Relaxed crystal structures

Lu2Zn2O5 (R-3m), relaxed in r2SCAN:
{"group": "R-3m", "cell": {"a": 3.404, "c": 34.533}, "sites": [["Lu", "6c", 0, 0, 0.3764], ["Zn", "6c", 0, 0, 0.1981], ["O", "3a", 0, 0, 0], ["O", "6c", 0, 0, 0.1339], ["O", "6c", 0, 0, 0.2693]]}

Lu2Zn2O5 (Pnnm), relaxed in r2SCAN:
{"group": "Pnnm", "cell": {"a": 5.339, "b": 12.617, "c": 3.367}, "sites": [["Lu", "4g", 0.1837, 0.1675, 0], ["Zn", "4g", 0.2495, 0.4501, 0], ["O", "2a", 0, 0, 0], ["O", "4g", 0.1018, 0.5996, 0], ["O", "4g", 0.4164, 0.3078, 0]]}

Lu2Zn2O5 (C2/c), relaxed in r2SCAN:
{"group": "C2/c", "cell": {"a": 15.938, "b": 5.65, "c": 8.037, "beta": 138.73}, "sites": [["Lu", "8f", 0.1966, -0.0181, 0.0241], ["Zn", "8f", 0.0276, 0.7062, 0.082], ["O", "4e", 0, 0.8686, 0.25], ["O", "8f", 0.1183, 0.3374, 0.268], ["O", "8f", 0.1932, 0.8189, 0.2635]]}

Lu2Zn2O5 (I41/a), relaxed in r2SCAN:
{"group": "I4_1/a", "origin": 1, "cell": {"a": 10.149, "c": 8.986}, "sites": [["Lu", "16f", 0.0926, 0.2066, 0.4739], ["Zn", "16f", -0.0715, 0.1367, 0.1363], ["O", "4a", 0, 0, 0], ["O", "4b", 0, 0, 0.5], ["O", "16f", -0.0982, 0.303, 0.017], ["O", "16f", -0.2171, 0.1025, 0.2707]]}

Lu2Zn2O5 (P63/mmc), relaxed in r2SCAN:
{"group": "P6_3/mmc", "cell": {"a": 3.483, "c": 23.056}, "sites": [["Lu", "2a", 0, 0, 0], ["Lu", "2d", "2/3", "1/3", 0.25], ["Zn", "4f", "1/3", "2/3", 0.1293], ["O", "4f", "1/3", "2/3", 0.0448], ["O", "4f", "2/3", "1/3", 0.1532], ["O", "2c", "1/3", "2/3", 0.25]]}

Lu2Zn2O5 (Pc), relaxed in r2SCAN:
{"group": "Pc", "cell": {"a": 32.464, "b": 5.609, "c": 8.165, "beta": 141.03}, "sites": [["Lu", "2a", 0.5, -0.0007, 0], ["Lu", "2a", 0.4636, 0.4886, 0.0976], ["Lu", "2a", 0.3437, 0.4975, -0.0133], ["Lu", "2a", 0.3263, 0, 0.1433], ["Lu", "2a", 0.199, 0.0008, 0.016], ["Lu", "2a", 0.183, 0.5033, 0.1749], ["Lu", "2a", 0.0649, 0.5129, 0.0675], ["Lu", "2a", 0.0214, -0.011, 0.1472], ["Zn", "2a", 0.9393, 0.6624, 0.2207], ["Zn", "2a", 0.89, 0.2597, -0.0186], ["Zn", "2a", 0.8273, 0.8259, -0.0384], ["Zn", "2a", 0.7899, 0.3356, -0.0078], ["Zn", "2a", 0.7349, 0.8277, -0.0207], ["Zn", "2a", 0.6797, 0.313, -0.045], ["Zn", "2a", 0.6371, 0.8151, -0.0183], ["Zn", "2a", 0.5931, 0.3372, -0.0188], ["O", "2a", 0.0774, 0.3316, 0.3667], ["O", "2a", 0.0157, 0.831, 0.3744], ["O", "2a", 0.9734, 0.324, 0.3597], ["O", "2a", 0.9177, 0.8479, 0.3517], ["O", "2a", 0.8557, 0.3868, 0.3631], ["O", "2a", 0.8121, 0.8446, 0.3605], ["O", "2a", 0.7556, 0.3405, 0.3411], ["O", "2a", 0.7138, 0.8374, 0.3599], ["O", "2a", 0.662, 0.3483, 0.3531], ["O", "2a", 0.6066, 0.8612, 0.3283], ["O", "2a", 0.5551, 0.3367, 0.299], ["O", "2a", 0.5099, 0.8319, 0.2891], ["O", "2a", 0.4485, 0.3352, 0.2918], ["O", "2a", 0.4105, 0.8023, 0.304], ["O", "2a", 0.3615, 0.361, 0.2997], ["O", "2a", 0.3046, 0.8529, 0.3185], ["O", "2a", 0.2632, 0.291, 0.3303], ["O", "2a", 0.2214, 0.8539, 0.3429], ["O", "2a", 0.166, 0.3618, 0.3645], ["O", "2a", 0.1154, 0.8003, 0.359]]}

Lu2Zn2O5 (P21/c), relaxed in r2SCAN:
{"group": "P2_1/c", "cell": {"a": 32.067, "b": 5.626, "c": 6.011, "beta": 120.54}, "sites": [["Lu", "4e", 0.7508, 0.484, -0.0211], ["Lu", "4e", 0.6892, -0.0091, -0.1323], ["Lu", "4e", 0.6044, 0.004, 0.0339], ["Lu", "4e", 0.5421, 0.5028, -0.0854], ["Zn", "4e", 0.9324, 0.8005, -0.1678], ["Zn", "4e", 0.9653, 0.201, 0.1572], ["Zn", "4e", 0.8325, 0.7527, -0.1414], ["Zn", "4e", 0.8611, 0.2066, 0.1178], ["O", "4e", 0.9719, 0.8478, 0.2131], ["O", "4e", 0.9255, 0.3486, 0.274], ["O", "4e", 0.8708, 0.8597, 0.2171], ["O", "4e", 0.8253, 0.3839, 0.2449], ["O", "4e", 0.7639, 0.8295, 0.1828], ["O", "4e", 0.7189, 0.2949, 0.175], ["O", "4e", 0.6762, 0.8542, 0.1884], ["O", "4e", 0.6171, 0.3561, 0.21], ["O", "4e", 0.5733, 0.7963, 0.2233], ["O", "4e", 0.5302, 0.3489, 0.2369]]}

Lu2Zn2O5 (I-42d), relaxed in r2SCAN:
{"group": "I-42d", "cell": {"a": 9.704, "c": 20.057}, "sites": [["Lu", "8c", 0, 0, 0.1202], ["Lu", "8d", 0.2442, 0.25, 0.125], ["Lu", "16e", 0.2552, 0.0009, 0.0035], ["Zn", "8c", 0, 0, 0.3791], ["Zn", "8d", 0.7151, 0.25, 0.125], ["Zn", "16e", 0.2357, -0.0058, 0.4968], ["O", "16e", 0.1202, 0.1291, 0.06], ["O", "16e", -0.1553, 0.1465, 0.071], ["O", "16e", -0.1158, 0.1184, 0.5604], ["O", "16e", 0.1377, 0.0969, 0.1961], ["O", "16e", 0.4036, 0.1304, 0.067]]}

Lu2Zn2O5 (C2/m), relaxed in r2SCAN:
{"group": "C2/m", "cell": {"a": 13.159, "b": 3.393, "c": 5.451, "beta": 94.38}, "sites": [["Lu", "4i", 0.1537, 0, -0.1554], ["Zn", "4i", 0.0512, 0.5, 0.2657], ["O", "2a", 0, 0, 0], ["O", "4i", 0.0945, 0.5, -0.3794], ["O", "4i", 0.1809, 0.5, 0.1159]]}

Lu2Zn2O5 (C2/m), relaxed in r2SCAN:
{"group": "C2/m", "cell": {"a": 10.805, "b": 3.296, "c": 7.884, "beta": 123.12}, "sites": [["Lu", "4i", 0.0819, 0.5, -0.119], ["Zn", "4i", 0.3133, 0.5, 0.4202], ["O", "2a", 0, 0, 0], ["O", "4i", 0.1878, 0, -0.1768], ["O", "4i", 0.1201, 0.5, 0.4166]]}

Lu2Zn2O5 (C2/c), relaxed in r2SCAN:
{"group": "C2/c", "cell": {"a": 5.689, "b": 15.725, "c": 5.601, "beta": 109.59}, "sites": [["Lu", "4e", 0, 0.1384, 0.75], ["Lu", "4e", 0, 0.7453, 0.75], ["Zn", "8f", 0.3273, 0.9401, 0.8683], ["O", "8f", 0.7205, 0.9487, 0.9945], ["O", "8f", 0.7773, 0.1576, -0.0086], ["O", "4c", 0.25, 0.25, 0]]}

Lu2Zn2O5 (P42/m), relaxed in r2SCAN:
{"group": "P4_2/m", "cell": {"a": 8.392, "c": 3.333}, "sites": [["Lu", "4j", 0.3076, 0.0489, 0], ["Zn", "4j", 0.3314, 0.3539, 0.5], ["O", "2c", 0, 0.5, 0], ["O", "4j", 0.175, 0.1677, 0.5], ["O", "4j", 0.4266, 0.2869, 0]]}

Lu2Zn2O5 (Pnma), relaxed in r2SCAN:
{"group": "Pnma", "cell": {"a": 5.631, "b": 14.321, "c": 5.418}, "sites": [["Lu", "8d", 0.418, 0.1137, 0.011], ["Zn", "4a", 0, 0, 0], ["Zn", "4c", 0.9074, 0.25, 0.9655], ["O", "8d", 0.314, 0.9672, 0.1851], ["O", "8d", 0.0493, 0.1419, 0.1231], ["O", "4c", 0.5551, 0.25, 0.8806]]}

Lu2Zn2O5 (P21/c), relaxed in r2SCAN:
{"group": "P2_1/c", "cell": {"a": 29.113, "b": 5.641, "c": 5.599, "beta": 87.75}, "sites": [["Lu", "4e", 0.0399, 0.4987, 0.7841], ["Lu", "4e", 0.1035, -0.0029, 0.725], ["Lu", "4e", 0.1828, 1.0073, 0.2898], ["Lu", "4e", 0.2466, 0.5113, 0.2291], ["Zn", "4e", 0.311, 0.4419, 0.7152], ["Zn", "4e", 0.3651, 0.5758, 0.2072], ["Zn", "4e", 0.4187, 0.4176, 0.6963], ["Zn", "4e", 0.4709, 0.5887, 0.1894], ["O", "4e", 0.0295, 0.3611, 0.1602], ["O", "4e", 0.0716, 0.7878, 0.0051], ["O", "4e", 0.1134, 0.3567, 0.8519], ["O", "4e", 0.1731, 0.8554, 0.666], ["O", "4e", 0.2146, 0.2889, 0.5086], ["O", "4e", 0.2576, 0.8743, 0.3489], ["O", "4e", 0.3129, 0.3903, 0.3547], ["O", "4e", 0.3654, 0.5974, 0.8455], ["O", "4e", 0.419, 0.4074, 0.3363], ["O", "4e", 0.4709, 0.5934, 0.8244]]}

Lu2Zn2O5 (Pca21), relaxed in r2SCAN:
{"group": "Pbc2_1", "cell": {"a": 29.104, "b": 5.639, "c": 5.546}, "sites": [["Lu", "4a", 0.0384, 0.5019, 0.8025], ["Lu", "4a", 0.1034, 0.9978, 0.7535], ["Lu", "4a", 0.1825, 0.0067, 0.3313], ["Lu", "4a", 0.2467, 0.5107, 0.2846], ["Zn", "4a", 0.3113, 0.4422, 0.7838], ["Zn", "4a", 0.3656, 0.5754, 0.2869], ["Zn", "4a", 0.4192, 0.4179, 0.7883], ["Zn", "4a", 0.4732, 0.584, 0.2888], ["O", "4a", 0.0281, 0.3628, 0.1781], ["O", "4a", 0.0715, 0.7875, 0.027], ["O", "4a", 0.1128, 0.3594, 0.8768], ["O", "4a", 0.1729, 0.8574, 0.7091], ["O", "4a", 0.2145, 0.2876, 0.5571], ["O", "4a", 0.2576, 0.8748, 0.4041], ["O", "4a", 0.3132, 0.3904, 0.4221], ["O", "4a", 0.3659, 0.597, 0.9235], ["O", "4a", 0.4196, 0.4091, 0.4246], ["O", "4a", 0.4731, 0.5889, 0.9251]]}

Lu2Zn2O5 (P2/m), relaxed in r2SCAN:
{"group": "P2/m", "cell": {"a": 5.786, "b": 3.353, "c": 23.677, "beta": 91.63}, "sites": [["Lu", "2m", 0.1558, 0, 0.3026], ["Lu", "2m", 0.2584, 0, 0.7838], ["Lu", "2n", 0.1666, 0.5, 0.9118], ["Lu", "2n", 0.2472, 0.5, 0.1745], ["Zn", "2m", 0.1817, 0, 0.5419], ["Zn", "2m", 0.3299, 0, 0.043], ["Zn", "2n", 0.3158, 0.5, 0.4327], ["Zn", "2n", 0.3399, 0.5, 0.6521], ["O", "2m", 0.0025, 0, 0.8546], ["O", "2m", 0.1685, 0, 0.4563], ["O", "2m", 0.2229, 0, 0.6812], ["O", "2m", 0.3158, 0, 0.9582], ["O", "2m", 0.3722, 0, 0.2299], ["O", "2n", 0.0098, 0.5, 0.7546], ["O", "2n", 0.2134, 0.5, 0.0727], ["O", "2n", 0.3085, 0.5, 0.3479], ["O", "2n", 0.3324, 0.5, 0.5662], ["O", "2n", 0.3835, 0.5, 0.8393]]}

Lu2O3 (Pnma), relaxed in r2SCAN:
{"group": "Pnma", "cell": {"a": 13.041, "b": 3.389, "c": 5.919}, "sites": [["Lu", "4c", 0.037, 0.25, 0.2438], ["Lu", "4c", 0.1911, 0.25, 0.6437], ["O", "4c", 0.0622, 0.25, 0.8747], ["O", "4c", 0.22, 0.25, 0.2669], ["O", "4c", 0.4118, 0.25, 0.9924]]}
